Relaxed point defects in AgCd2AlSe4 (Pmn21)

Each is one defect in a periodic cell, named by the atoms that it adds and removes. Nearby atoms may have rearranged, and its site needn't be the most stable one. Unless it was free, the lattice is the bulk crystal's, which may come from another functional.

One Se vacancy (Ag6Al6Cd12Se23, charge +2), relaxed in r2SCAN:
47
Lattice="0 7.2389 -6.9358 8.52 0 -6.9358 -8.52 -7.2389 -6.9358" pbc="T T T"
Al 0.013 -1.288 -17.38
Se -1.989 -2.342 -16.621
Se -0.123 0.941 -16.487
Cd 1.995 2.407 -16.531
Ag -0.591 -6.428 -14.073
Cd 2.062 -1.594 -14.12
Al -3.676 0.961 -14.096
Cd -2.199 -2.424 -14.012
Cd 6.412 4.906 -13.911
Ag 0.006 0.982 -13.797
Al 4.349 1.289 -13.829
Se 2.274 2.317 -13.16
Se -2.36 -4.869 -13.088
Se -4.278 -1.015 -13.061
Se -2.193 2.381 -13.037
Se -0.083 -1.456 -12.742
Cd -2.115 -4.807 -10.481
Cd 2.104 2.386 -10.48
Cd 6.385 2.351 -10.452
Ag 4.298 6.115 -10.465
Cd -6.465 -4.857 -10.414
Al 0.01 -1.254 -10.358
Ag -4.202 -1.15 -10.414
Ag 4.338 -1.08 -10.352
Cd -2.081 2.372 -10.346
Se -6.49 -2.305 -9.666
Se 2.034 4.925 -9.695
Se -1.988 -2.324 -9.615
Se 2.046 -2.256 -9.614
Se 0.027 1.002 -9.594
Se -1.981 4.904 -9.627
Se -4.253 -5.931 -9.361
Se -4.234 1.241 -9.296
Se 4.226 1.338 -9.318
Cd 2.158 4.8 -7.079
Cd -2.134 -2.324 -7
Ag 0.005 1.131 -6.95
Cd 2.153 -2.309 -6.927
Al 4.188 1.262 -6.935
Se 4.281 -0.994 -6.153
Se -2.207 2.382 -6.156
Se -4.228 -0.975 -6.07
Se 2.226 2.336 -6.112
Se -0.007 -1.284 -5.863
Se 0.097 5.937 -5.879
Al 0.011 -1.277 -3.485
Se -0.009 0.992 -2.69

One Se vacancy (Ag6Al6Cd12Se23, charge -2), relaxed in r2SCAN:
47
Lattice="0 7.2389 -6.9358 8.52 0 -6.9358 -8.52 -7.2389 -6.9358" pbc="T T T"
Al 0.028 -1.227 -17.467
Cd 2.024 2.395 -17.375
Se -1.99 -2.283 -16.701
Se -0.007 0.95 -16.447
Cd -1.335 -2.299 -13.993
Cd 1.482 -2.299 -13.989
Ag 0.032 -6.035 -13.902
Al 4.119 1.171 -13.862
Cd 6.351 4.859 -13.9
Al -4.18 1.259 -13.817
Se -3.944 -1.051 -13.233
Se 3.99 -1.127 -13.176
Se -2.24 -4.833 -13.112
Se -2.108 2.236 -13.088
Se 2.062 2.171 -13.111
Ag 0.033 -0.041 -12.873
Ag -4.137 -1.068 -10.57
Ag 4.158 -1.13 -10.513
Al -0.042 -0.947 -10.525
Cd 6.389 2.413 -10.45
Ag 4.277 6.228 -10.453
Cd -6.347 -4.784 -10.421
Cd -2.015 -4.816 -10.437
Cd -2.099 2.398 -10.416
Cd 2.056 2.389 -10.438
Se -6.457 -2.235 -9.778
Se 1.883 -2.265 -9.668
Se -1.946 -2.262 -9.624
Se 2.018 4.962 -9.64
Se -4.216 -5.856 -9.295
Se -0.019 1.192 -9.298
Se -4.306 1.335 -9.328
Se 4.249 1.306 -9.337
Cd 2.059 -2.488 -7.027
Cd -2.306 -2.447 -6.978
Cd 2.351 4.938 -6.953
Al 4.303 1.281 -6.937
Ag -0.002 1.145 -6.679
Se -6.194 -4.862 -6.16
Se 4.192 -1.017 -6.187
Se -2.406 2.301 -6.161
Se 2.324 2.372 -6.147
Se 0.067 5.943 -5.991
Se -0.075 -1.366 -5.85
Al -0.005 -1.245 -3.468
Se -2.045 -2.262 -2.697
Se 0.019 1.046 -2.72

One Se vacancy (Ag6Al6Cd12Se23, charge +1, atomic moments summing to 0.5 μB), relaxed in r2SCAN:
47
Lattice="0 7.2389 -6.9358 8.52 0 -6.9358 -8.52 -7.2389 -6.9358" pbc="T T T"
Al -0.012 -1.26 -17.378
Se -2.001 -2.36 -16.641
Cd 2.007 2.404 -16.612
Se -0.127 0.98 -16.504
Al -3.129 0.643 -14.295
Ag -0.594 -6.434 -14.083
Cd 2.067 -1.554 -14.131
Cd -2.267 -2.341 -14.002
Cd 6.384 4.942 -13.884
Ag -0.15 0.875 -13.777
Al 4.326 1.289 -13.834
Se 2.216 2.256 -13.177
Se -2.366 -4.849 -13.134
Se -4.35 -0.989 -13.03
Se -2.22 2.406 -12.96
Se -0.04 -1.584 -12.698
Cd -2.194 -4.829 -10.515
Cd 6.364 2.344 -10.465
Cd 2.084 2.398 -10.494
Cd -6.452 -4.829 -10.419
Ag -4.176 -1.172 -10.428
Ag 4.335 -1.091 -10.374
Ag 4.343 6.281 -10.398
Al 0.021 -1.266 -10.332
Cd -2.088 2.39 -10.334
Se -6.512 -2.264 -9.671
Se 2.054 4.946 -9.719
Se -1.971 -2.342 -9.595
Se 2.061 -2.254 -9.567
Se 0.025 0.997 -9.587
Se -1.974 4.927 -9.595
Se -4.293 -5.819 -9.283
Se -4.235 1.234 -9.294
Se 4.202 1.327 -9.326
Cd 2.187 4.831 -7.09
Cd -2.117 -2.392 -6.978
Cd 2.138 -2.354 -6.883
Ag -0.004 1.144 -6.944
Al 4.173 1.267 -6.936
Se -2.234 2.396 -6.172
Se -4.207 -0.975 -6.085
Se 4.248 -0.983 -6.117
Se 2.212 2.353 -6.132
Se -0.011 -1.261 -5.856
Se 0.086 5.932 -5.881
Al 0.017 -1.263 -3.477
Se -0.014 1.01 -2.704

One Se vacancy (Ag6Al6Cd12Se23, charge -1, atomic moments summing to 0.5 μB), relaxed in r2SCAN:
47
Lattice="0 7.2389 -6.9358 8.52 0 -6.9358 -8.52 -7.2389 -6.9358" pbc="T T T"
Al 0.019 -1.228 -17.418
Cd 2.015 2.348 -17.394
Se -1.968 -2.302 -16.602
Se -0.01 0.952 -16.41
Ag 0.03 -6.047 -13.895
Cd -1.498 -2.169 -13.888
Cd 1.562 -2.208 -13.916
Al 4.154 1.179 -13.864
Cd 6.36 4.875 -13.911
Al -4.215 1.293 -13.846
Se -4.035 -1.01 -13.19
Se -2.222 -4.789 -13.125
Se -2.116 2.211 -13.107
Se 2.076 2.151 -13.114
Ag 0.049 -0.016 -12.91
Cd -2.02 -4.87 -10.456
Ag -4.207 -1.076 -10.531
Al -0.032 -1.073 -10.469
Ag 4.194 -1.123 -10.512
Cd -6.369 -4.799 -10.429
Cd -2.146 2.413 -10.44
Cd 2.112 2.404 -10.443
Cd 6.409 2.41 -10.449
Ag 4.314 6.191 -10.446
Se -6.497 -2.265 -9.685
Se -1.973 -2.295 -9.663
Se 1.92 -2.3 -9.684
Se 2.024 4.958 -9.657
Se -2.027 4.964 -9.642
Se -0.021 1.133 -9.459
Se -4.231 -5.871 -9.317
Se -4.31 1.329 -9.328
Se 4.266 1.298 -9.339
Cd -2.238 -2.458 -6.983
Cd 2.074 -2.48 -7.012
Cd 2.299 4.924 -6.976
Al 4.31 1.303 -6.941
Ag -0.003 1.165 -6.804
Se -6.228 -4.807 -6.175
Se -4.464 -1.123 -6.237
Se 4.208 -1.002 -6.183
Se -2.372 2.315 -6.17
Se 2.309 2.371 -6.16
Se -0.05 -1.33 -5.879
Se 0.054 5.95 -5.944
Al 0.002 -1.246 -3.485
Se 0.019 1.03 -2.71

One Al vacancy (Ag6Al5Cd12Se24, charge -3), relaxed in r2SCAN:
47
Lattice="0 7.2389 -6.9358 8.52 0 -6.9358 -8.52 -7.2389 -6.9358" pbc="T T T"
Al 0.001 -1.241 -17.35
Cd 2.179 2.528 -17.273
Se -1.993 -2.34 -16.582
Se 0.001 1.016 -16.597
Cd -1.98 -2.264 -13.89
Cd 2.006 -2.269 -13.876
Ag -0.024 0.906 -13.916
Al 4.221 1.236 -13.864
Cd 6.345 4.871 -13.922
Ag 0.004 -6.059 -13.846
Al -4.265 1.271 -13.82
Se -2.283 -4.874 -13.082
Se -4.251 -1.015 -13.066
Se -2.266 2.326 -13.058
Se 2.245 2.313 -13.066
Se 0.007 -1.332 -12.607
Cd -6.377 -4.857 -10.406
Cd -2.131 -4.712 -10.362
Cd -2.001 2.339 -10.354
Cd 1.961 2.338 -10.38
Cd 6.376 2.354 -10.439
Ag 4.283 6.113 -10.444
Ag -4.132 -1.268 -10.347
Ag 4.151 -1.249 -10.347
Se 1.892 -2.266 -9.659
Se -0.013 0.914 -9.653
Se -6.531 -2.318 -9.644
Se -1.884 -2.284 -9.642
Se -1.994 4.947 -9.632
Se 2.01 4.938 -9.63
Se -4.259 -5.973 -9.291
Se -4.248 1.247 -9.315
Se 4.232 1.302 -9.325
Cd -2.214 -2.406 -7.108
Cd 2.134 -2.436 -7.125
Ag -0.015 1.122 -7.091
Cd 2.181 4.86 -6.971
Al 4.279 1.275 -6.939
Se -2.283 2.332 -6.156
Se -6.245 -4.884 -6.126
Se -4.275 -1.013 -6.11
Se 4.227 -0.998 -6.149
Se 2.261 2.315 -6.136
Se -0.004 -1.317 -5.868
Se 0.004 5.931 -5.881
Al 0.009 -1.257 -3.504
Se -0.001 1.011 -2.668

One Al vacancy (Ag6Al5Cd12Se24, charge -2, atomic moments summing to 0.7 μB), relaxed in r2SCAN:
47
Lattice="0 7.2389 -6.9358 8.52 0 -6.9358 -8.52 -7.2389 -6.9358" pbc="T T T"
Al -0.01 -1.241 -17.355
Cd 2.13 2.462 -17.319
Se -1.996 -2.333 -16.562
Se -0.034 1.024 -16.586
Cd -1.967 -2.263 -13.866
Cd 1.99 -2.259 -13.894
Ag -0.023 0.907 -13.921
Al 4.232 1.242 -13.871
Cd 6.344 4.872 -13.915
Ag -0.006 -6.06 -13.843
Al -4.268 1.264 -13.83
Se -2.284 -4.867 -13.073
Se -4.248 -1.015 -13.055
Se -2.253 2.31 -13.074
Se 2.24 2.313 -13.093
Se 0.023 -1.304 -12.56
Cd -6.395 -4.859 -10.407
Cd -2.166 -4.682 -10.367
Ag 4.204 -1.184 -10.368
Cd -2.006 2.297 -10.39
Cd 2.003 2.345 -10.408
Cd 6.397 2.369 -10.442
Ag 4.278 6.114 -10.448
Ag -4.11 -1.268 -10.344
Se 1.966 -2.289 -9.666
Se -6.528 -2.307 -9.648
Se -1.838 -2.248 -9.626
Se 0.025 0.918 -9.621
Se -2.007 4.893 -9.635
Se 2.007 4.926 -9.628
Se -4.268 -5.968 -9.298
Se -4.257 1.25 -9.334
Se 4.247 1.316 -9.326
Cd -2.23 -2.407 -7.094
Cd 2.092 -2.406 -7.085
Ag -0.016 1.089 -7.054
Cd 2.18 4.858 -6.967
Al 4.274 1.28 -6.936
Se 4.216 -1 -6.162
Se -2.273 2.324 -6.167
Se -6.251 -4.873 -6.142
Se -4.29 -1.01 -6.121
Se 2.252 2.31 -6.14
Se -0.029 -1.328 -5.854
Se 0.002 5.936 -5.882
Al -0.001 -1.271 -3.484
Se -0.009 0.996 -2.659

One interstitial Se atom (Ag6Al6Cd12Se25, charge -2), loosely relaxed in r2SCAN:
49
Lattice="0 7.2389 -6.9358 8.52 0 -6.9358 -8.52 -7.2389 -6.9358" pbc="T T T"
Al -0.026 -1.282 -17.342
Se -2.067 -2.328 -16.658
Se 0.013 0.999 -16.729
Ag 0.092 1.159 -14.085
Cd -2.292 -2.353 -13.99
Al 4.418 1.311 -14.003
Al -4.294 1.321 -13.877
Cd 6.38 4.928 -13.88
Ag 0.095 -6.095 -13.771
Cd 2.173 -2.128 -13.577
Se -2.244 2.34 -13.173
Se -2.231 -4.902 -13.139
Se -4.4 -0.949 -13.143
Se 2.414 2.197 -13.057
Se -0.254 -1.209 -12.903
Se 2.437 -1.648 -10.835
Ag 4.965 -0.751 -10.787
Cd 2.208 1.145 -10.697
Cd -2.117 -4.806 -10.458
Ag -4.634 -0.849 -10.487
Cd -2.012 2.447 -10.548
Cd 6.558 2.378 -10.5
Cd -6.332 -4.731 -10.373
Cd 2.098 -4.424 -10.356
Al -0.031 -1.459 -10.405
Ag 4.077 6.068 -10.355
Se -2.386 -2.215 -10.066
Se 1.974 4.647 -9.725
Se -0.13 0.858 -9.566
Se -1.871 4.934 -9.558
Se -6.601 -2.268 -9.443
Se -4.267 1.572 -9.434
Se -4.246 -5.961 -9.338
Se 4.384 1.469 -9.288
Se 0.531 -3.062 -8.574
Cd -1.875 -2.488 -7.398
Cd 2.119 4.855 -7.148
Ag 0.145 1.136 -6.958
Al 4.296 1.285 -6.927
Cd 2.111 -2.356 -6.624
Se -3.873 -0.963 -6.504
Se -2.143 2.395 -6.215
Se -6.234 -4.808 -6.126
Se 4.263 -0.973 -6.121
Se 2.337 2.384 -6.103
Se 0.049 5.906 -5.867
Se -0.035 -1.155 -5.675
Al 0.147 -1.213 -3.343
Se 0.107 1.068 -2.564

One interstitial Se atom (Ag6Al6Cd12Se25, charge -1, atomic moments summing to 0.7 μB), loosely relaxed in r2SCAN:
49
Lattice="0 7.2389 -6.9358 8.52 0 -6.9358 -8.52 -7.2389 -6.9358" pbc="T T T"
Cd 2.113 2.638 -17.356
Al -0.026 -1.278 -17.349
Se -2.065 -2.32 -16.664
Se -0.004 1.003 -16.701
Ag 0.047 1.196 -14.073
Cd -2.281 -2.362 -14.012
Al 4.369 1.288 -13.975
Al -4.272 1.32 -13.899
Cd 6.401 4.903 -13.873
Ag 0.057 -6.113 -13.82
Cd 2.13 -2.206 -13.635
Se -2.239 2.381 -13.184
Se -2.222 -4.887 -13.127
Se -4.365 -0.947 -13.142
Se 2.355 2.189 -13.056
Se -0.228 -1.206 -12.904
Se 2.449 -1.676 -10.743
Ag 4.912 -0.727 -10.729
Cd 2.2 1.301 -10.616
Cd -2.036 2.473 -10.552
Cd -2.121 -4.803 -10.462
Al -0.078 -1.373 -10.458
Ag -4.613 -0.891 -10.5
Cd 6.575 2.393 -10.506
Cd -6.337 -4.745 -10.39
Ag 4.074 6.07 -10.349
Se -2.356 -2.21 -9.966
Se 1.967 4.645 -9.743
Se -0.141 0.894 -9.568
Se -1.894 4.94 -9.563
Se -6.602 -2.278 -9.465
Se -4.241 -5.957 -9.35
Se -4.246 1.511 -9.412
Se 4.403 1.492 -9.269
Se 0.731 -2.968 -8.714
Cd -1.852 -2.428 -7.345
Cd 2.136 4.869 -7.155
Ag 0.135 1.16 -6.949
Al 4.298 1.291 -6.908
Cd 2.169 -2.379 -6.557
Se -3.976 -1.001 -6.422
Se -6.245 -4.843 -6.157
Se -2.178 2.362 -6.213
Se 4.301 -0.967 -6.108
Se 2.33 2.388 -6.115
Se 0.061 5.908 -5.869
Se -0.03 -1.184 -5.733
Al 0.121 -1.243 -3.371
Se 0.108 1.04 -2.606

One interstitial Ag atom (Ag7Al6Cd12Se24, charge +1), relaxed in r2SCAN:
49
Lattice="0 7.2389 -6.9358 8.52 0 -6.9358 -8.52 -7.2389 -6.9358" pbc="T T T"
Al -0.102 -1.345 -17.28
Cd 2.216 2.592 -17.29
Se 0.056 0.99 -16.619
Se -2.095 -2.347 -16.495
Ag 0.056 1.146 -13.97
Cd 6.214 4.811 -13.992
Cd 2.091 -2.217 -13.905
Al -4.22 1.314 -13.92
Ag 0.062 -6.23 -13.797
Cd -2.153 -2.437 -13.847
Al 4.271 1.286 -13.848
Se -2.21 2.333 -13.152
Se -2.228 -4.961 -13.101
Se -4.322 -0.983 -13.133
Se 2.264 2.343 -13.102
Se -0.063 -1.242 -12.782
Ag -6.559 0.071 -11.728
Cd -2.083 -4.843 -10.455
Cd -2.079 2.399 -10.502
Cd 2.107 2.352 -10.453
Cd -6.413 -4.911 -10.412
Al -0.064 -1.211 -10.395
Ag -4.305 -1.077 -10.432
Ag 4.241 -1.069 -10.428
Cd 6.417 2.358 -10.402
Ag 4.215 6.114 -10.411
Se -2.046 4.922 -9.669
Se 1.963 4.898 -9.665
Se -6.57 -2.351 -9.612
Se -2.056 -2.309 -9.645
Se 1.955 -2.197 -9.576
Se -0.022 1.038 -9.59
Se -4.226 -5.934 -9.355
Se -4.222 1.339 -9.314
Se 4.246 1.323 -9.306
Cd -2.169 -2.355 -6.986
Cd 2.099 4.769 -7.046
Cd 2.097 -2.347 -6.913
Ag 0.003 1.15 -6.949
Al 4.259 1.252 -6.925
Se -6.196 -4.805 -6.17
Se -4.276 -0.982 -6.138
Se 4.223 -1.001 -6.115
Se -2.253 2.334 -6.126
Se 2.27 2.306 -6.121
Se -0.044 -1.263 -5.845
Se -0.093 5.767 -5.826
Al -0.031 -1.248 -3.461
Se -0.002 0.993 -2.6

One interstitial Cd atom (Ag6Al6Cd13Se24, charge +2), relaxed in r2SCAN:
49
Lattice="0 7.2389 -6.9358 8.52 0 -6.9358 -8.52 -7.2389 -6.9358" pbc="T T T"
Al -0.174 -1.393 -17.221
Cd 2.287 2.734 -17.226
Se 0.118 0.97 -16.663
Se -2.167 -2.365 -16.476
Ag 0.073 1.153 -14.004
Cd 6.206 4.812 -14.005
Cd 2.083 -2.165 -13.897
Al -4.194 1.324 -13.928
Al 4.274 1.283 -13.859
Ag 0.054 -6.218 -13.819
Cd -2.13 -2.49 -13.833
Se -4.365 -0.993 -13.154
Se -2.186 2.325 -13.164
Se -2.229 -4.991 -13.09
Se 2.268 2.345 -13.13
Se -0.085 -1.226 -12.788
Cd -6.492 0.036 -11.688
Cd -2.063 -4.863 -10.457
Cd 2.09 2.339 -10.483
Cd -2.081 2.419 -10.514
Cd -6.415 -4.927 -10.419
Al -0.078 -1.184 -10.396
Ag -4.243 -1.118 -10.436
Ag 4.259 -1.037 -10.436
Cd 6.399 2.333 -10.419
Ag 4.165 6.145 -10.402
Se -2.06 4.931 -9.669
Se 1.944 4.889 -9.691
Se -6.591 -2.353 -9.608
Se -2.041 -2.333 -9.642
Se -0.044 1.058 -9.594
Se 1.955 -2.104 -9.541
Se -4.219 -5.916 -9.352
Se -4.235 1.31 -9.346
Se 4.228 1.342 -9.307
Cd 2.072 4.675 -7.103
Cd -2.157 -2.358 -6.979
Ag -0.011 1.146 -6.961
Cd 2.102 -2.328 -6.873
Al 4.255 1.236 -6.933
Se -6.187 -4.83 -6.114
Se -4.267 -0.985 -6.144
Se 4.245 -1.003 -6.098
Se -2.251 2.342 -6.142
Se 2.263 2.271 -6.113
Se -0.05 -1.251 -5.842
Se -0.047 5.786 -5.787
Al -0.046 -1.241 -3.463
Se -0.007 1.001 -2.599

One interstitial Al atom (Ag6Al7Cd12Se24, charge +3), loosely relaxed in r2SCAN:
49
Lattice="0 7.2389 -6.9358 8.52 0 -6.9358 -8.52 -7.2389 -6.9358" pbc="T T T"
Al -0.039 -1.266 -17.323
Cd 2.195 2.217 -17.274
Se -2.064 -2.312 -16.607
Se 0.022 0.98 -16.473
Cd 2.07 -2.736 -14.087
Cd -2.354 -2.476 -14.036
Ag 0.008 -6.151 -13.865
Ag -0.078 1.033 -13.88
Cd 6.361 4.823 -13.937
Al -4.253 1.196 -13.824
Al 4.358 1.262 -13.84
Se 4.043 -1.047 -13.082
Se -2.171 -4.879 -13.018
Se -4.23 -1.037 -12.977
Se -2.248 2.226 -12.997
Se 2.31 2.158 -12.853
Se 0.166 -1.385 -12.654
Al 1.979 0.005 -11.807
Cd -6.388 -4.942 -10.504
Cd 6.522 2.416 -10.523
Cd -2.089 -4.899 -10.361
Ag 4.042 -1.025 -10.438
Cd -1.99 2.402 -10.369
Ag 4.231 6.222 -10.363
Ag -4.359 -1.098 -10.348
Al -0.108 -1.429 -10.218
Cd 2.453 2.78 -10.172
Se 0.299 0.934 -9.833
Se -6.565 -2.387 -9.702
Se 1.953 -2.427 -9.511
Se -2.134 -2.346 -9.512
Se 1.926 5.152 -9.49
Se -4.26 -5.878 -9.254
Se -4.129 1.285 -9.262
Se 4.399 1.297 -9.287
Ag 0.158 1.071 -7.123
Cd 2.037 -1.743 -6.979
Cd -2.168 -2.553 -6.876
Al 4.363 1.287 -6.865
Cd 2.119 4.915 -6.82
Se -2.129 2.268 -6.228
Se 2.313 2.32 -6.208
Se 4.309 -0.985 -6.074
Se -6.247 -5.052 -6.033
Se -0.182 -1.237 -5.797
Se -0.068 5.936 -5.827
Al -0.12 -1.173 -3.399
Se -2.155 -2.275 -2.726
Se 0.005 1.064 -2.614

One interstitial Al atom (Ag6Al7Cd12Se24, charge +2, atomic moments summing to 0.6 μB), loosely relaxed in r2SCAN:
49
Lattice="0 7.2389 -6.9358 8.52 0 -6.9358 -8.52 -7.2389 -6.9358" pbc="T T T"
Al -0.031 -1.269 -17.314
Cd 2.11 2.279 -17.307
Se -2.038 -2.322 -16.568
Se -0.006 0.972 -16.454
Cd 2.121 -2.643 -14.052
Cd -2.245 -2.447 -13.962
Ag 0.005 -6.129 -13.865
Al 4.36 1.289 -13.889
Cd 6.37 4.866 -13.907
Ag 0.047 1.084 -13.825
Al -4.24 1.217 -13.837
Se -2.214 -4.912 -13.025
Se -4.228 -1.028 -13.016
Se -2.228 2.258 -13.04
Se 2.341 2.288 -12.92
Se 0.098 -1.387 -12.701
Al 2.053 0.009 -11.845
Cd -6.414 -4.922 -10.468
Cd 6.465 2.408 -10.485
Cd -2.101 -4.897 -10.378
Ag -4.314 -1.111 -10.386
Ag 4.091 -1.061 -10.409
Cd -2.094 2.432 -10.395
Ag 4.272 6.199 -10.379
Al -0.054 -1.362 -10.246
Cd 2.247 2.623 -10.114
Se -6.543 -2.364 -9.687
Se 0.085 1.001 -9.729
Se -2.081 -2.337 -9.561
Se 1.955 -2.427 -9.498
Se 1.957 5.096 -9.529
Se -4.271 -5.893 -9.272
Se -4.216 1.296 -9.306
Se 4.348 1.32 -9.269
Ag 0.1 1.101 -7.066
Cd -2.101 -2.5 -6.923
Cd 2.097 -2.232 -6.862
Al 4.306 1.264 -6.866
Cd 2.135 4.898 -6.861
Se -4.376 -1.024 -6.199
Se -2.166 2.307 -6.199
Se 2.284 2.325 -6.172
Se -6.241 -5.012 -6.069
Se 4.27 -1.011 -6.087
Se -0.078 -1.252 -5.812
Se -0.03 5.949 -5.822
Al -0.089 -1.205 -3.417
Se -2.112 -2.27 -2.697
Se -0.018 1.043 -2.627

Se in place of one Ag atom (Ag5Al6Cd12Se25, charge +3), loosely relaxed in r2SCAN:
48
Lattice="0 7.2389 -6.9358 8.52 0 -6.9358 -8.52 -7.2389 -6.9358" pbc="T T T"
Al 0.012 -1.179 -17.315
Cd 2.122 2.423 -17.251
Se -1.959 -2.309 -16.602
Se -0.008 1.047 -16.535
Cd -2.101 -2.277 -13.953
Cd 2.128 -2.242 -13.993
Cd 6.209 4.785 -14.006
Se 0.014 -6.147 -13.86
Al -4.207 1.193 -13.919
Al 4.25 1.268 -13.856
Ag -0.03 1.136 -13.843
Se -2.299 -4.913 -13.077
Se 2.242 2.327 -13.106
Se -2.304 2.363 -13.116
Se -4.239 -1.019 -13.03
Se 0.011 -1.302 -12.779
Ag 4.252 -1.132 -10.45
Cd -2.1 2.302 -10.462
Cd 2.092 2.286 -10.477
Ag 4.294 6.057 -10.453
Cd -6.331 -4.801 -10.392
Al 0.004 -1.276 -10.381
Ag -4.184 -1.078 -10.376
Cd 6.29 2.435 -10.447
Cd -2.127 -4.83 -10.326
Se -6.504 -2.27 -9.716
Se 2.051 4.846 -9.658
Se -2.038 4.861 -9.667
Se -1.998 -2.321 -9.594
Se 2.013 -2.296 -9.61
Se -0.008 0.983 -9.58
Se -4.28 -6.023 -9.356
Se -4.259 1.314 -9.308
Se 4.254 1.268 -9.326
Cd 2.304 4.819 -7.07
Cd 2.082 -2.382 -6.951
Ag 0.043 1.159 -6.964
Al 4.204 1.184 -6.968
Cd -2.123 -2.306 -6.934
Se -6.234 -4.902 -6.162
Se -4.275 -0.998 -6.138
Se 4.225 -1.031 -6.133
Se -2.227 2.319 -6.135
Se 2.29 2.348 -6.104
Se 0.005 6 -5.971
Se 0.012 -1.201 -5.759
Al 0.01 -1.428 -3.402
Se -0.009 0.967 -2.535

Se in place of one Ag atom (Ag5Al6Cd12Se25, charge +1), loosely relaxed in r2SCAN:
48
Lattice="0 7.2389 -6.9358 8.52 0 -6.9358 -8.52 -7.2389 -6.9358" pbc="T T T"
Se -0.045 -1.115 -19.695
Cd 2.132 2.36 -17.266
Al -0.004 -1.235 -17.209
Se -1.996 -2.381 -16.574
Se 0.033 0.987 -16.374
Cd 6.267 4.918 -14.058
Cd 2.166 -2.359 -13.961
Cd -2.146 -2.382 -13.939
Al -4.212 1.198 -13.906
Al 4.3 1.281 -13.885
Ag 0.029 1.06 -13.728
Se -0.118 -5.966 -13.139
Se -4.257 -1.034 -13.051
Se -2.257 2.327 -13.139
Se 2.294 2.314 -13.107
Se -2.471 -4.903 -12.922
Se 0.007 -1.409 -12.792
Cd -6.445 -4.923 -10.503
Ag 4.272 -1.127 -10.454
Cd 2.142 2.35 -10.463
Cd 6.51 2.309 -10.494
Cd -2.076 2.361 -10.483
Ag 4.31 6.078 -10.451
Al 0.012 -1.29 -10.403
Ag -4.277 -1.127 -10.391
Cd -2.089 -4.885 -10.209
Se -6.524 -2.37 -9.674
Se 2.024 -2.325 -9.652
Se 0.023 0.986 -9.655
Se -1.972 4.912 -9.727
Se 2.004 4.91 -9.735
Se -2.009 -2.318 -9.636
Se 4.304 1.304 -9.373
Se -4.303 -5.992 -9.338
Se -4.209 1.291 -9.333
Cd 2.186 4.959 -7.134
Cd -2.157 -2.358 -6.986
Cd 2.125 -2.42 -7.007
Ag 0.002 1.152 -7.009
Al 4.143 1.232 -7.019
Se -4.265 -0.99 -6.161
Se 4.204 -0.993 -6.165
Se -2.227 2.414 -6.206
Se 2.226 2.438 -6.225
Se -6.151 -4.904 -6.077
Se 0.011 -1.277 -5.95
Al 0.019 -1.224 -3.573
Se 0.035 0.959 -2.688

Se in place of one Ag atom (Ag5Al6Cd12Se25, charge +2, atomic moments summing to 0.7 μB), loosely relaxed in r2SCAN:
48
Lattice="0 7.2389 -6.9358 8.52 0 -6.9358 -8.52 -7.2389 -6.9358" pbc="T T T"
Cd 2.182 2.412 -17.256
Al 0.002 -1.236 -17.25
Se -1.987 -2.35 -16.575
Se 0.015 1.034 -16.545
Cd 2.164 -2.329 -13.955
Cd 6.22 4.836 -14.046
Cd -2.116 -2.341 -13.937
Ag 0.012 1.085 -13.876
Al -4.194 1.193 -13.91
Al 4.281 1.27 -13.87
Se -0.061 -6.088 -13.317
Se -2.247 2.339 -13.156
Se 2.26 2.314 -13.132
Se -2.39 -4.93 -13.002
Se -4.243 -1.033 -13.042
Se 0.018 -1.345 -12.801
Cd -2.075 2.341 -10.498
Cd 2.101 2.345 -10.493
Ag 4.3 6.068 -10.452
Cd -6.417 -4.878 -10.419
Al 0.011 -1.275 -10.406
Ag -4.245 -1.105 -10.389
Ag 4.272 -1.101 -10.433
Cd 6.417 2.35 -10.449
Cd -2.146 -4.834 -10.273
Se -6.511 -2.327 -9.67
Se -2.007 4.891 -9.705
Se 2.014 4.897 -9.701
Se -2.001 -2.303 -9.619
Se 2.021 -2.296 -9.633
Se 0.01 0.992 -9.629
Se 4.251 1.316 -9.351
Se -4.298 -6.01 -9.342
Se -4.204 1.296 -9.32
Cd 2.255 4.877 -7.11
Cd 2.1 -2.396 -6.983
Cd -2.14 -2.326 -6.963
Ag 0.015 1.155 -7.004
Al 4.148 1.204 -6.997
Se 4.211 -1.014 -6.15
Se -2.231 2.364 -6.161
Se -6.16 -4.909 -6.097
Se -4.265 -0.993 -6.138
Se 2.246 2.392 -6.147
Se 0.009 -1.231 -5.857
Se -0.027 6.011 -5.879
Al 0.005 -1.283 -3.479
Se -0.004 0.979 -2.632

Se in place of one Al atom (Ag6Al5Cd12Se25, charge +1), relaxed in r2SCAN:
48
Lattice="0 7.2389 -6.9358 8.52 0 -6.9358 -8.52 -7.2389 -6.9358" pbc="T T T"
Cd 2.141 2.267 -17.372
Al -0.02 -1.274 -17.334
Se -2.016 -2.332 -16.561
Se -0.018 0.995 -16.533
Ag -0.011 -6.123 -13.89
Cd -2.221 -2.409 -13.927
Cd 2.215 -2.427 -13.935
Ag -0.014 1.173 -13.912
Al -4.277 1.258 -13.864
Cd 6.376 4.881 -13.887
Al 4.257 1.265 -13.848
Se -2.257 -4.913 -13.089
Se -4.28 -1.003 -13.069
Se -2.273 2.327 -13.1
Se 2.248 2.312 -13.075
Se 0.013 -1.278 -12.899
Cd -2.153 2.385 -10.463
Cd -6.432 -4.904 -10.449
Cd -2.153 -4.92 -10.443
Se 0.066 -1.327 -10.39
Ag -4.386 -1.122 -10.434
Ag 4.39 -1.083 -10.414
Cd 2.157 2.426 -10.425
Cd 6.416 2.371 -10.434
Ag 4.273 6.127 -10.418
Se -6.566 -2.37 -9.627
Se -2.186 -2.365 -9.615
Se 2.247 -2.411 -9.594
Se -1.966 4.882 -9.604
Se 2.018 4.944 -9.626
Se 0.003 1.149 -9.507
Se -4.293 -5.944 -9.309
Se -4.24 1.259 -9.299
Se 4.263 1.313 -9.312
Cd 2.131 4.866 -6.973
Cd -2.161 -2.367 -6.936
Cd 2.172 -2.382 -6.898
Ag -0.015 1.156 -6.886
Al 4.255 1.269 -6.927
Se 2.26 2.334 -6.156
Se -6.276 -4.928 -6.141
Se -4.274 -0.998 -6.118
Se 4.266 -0.989 -6.127
Se -2.276 2.345 -6.148
Se 0.005 -1.296 -5.864
Se 0.005 5.946 -5.843
Al 0.01 -1.266 -3.467
Se -0.018 0.989 -2.661
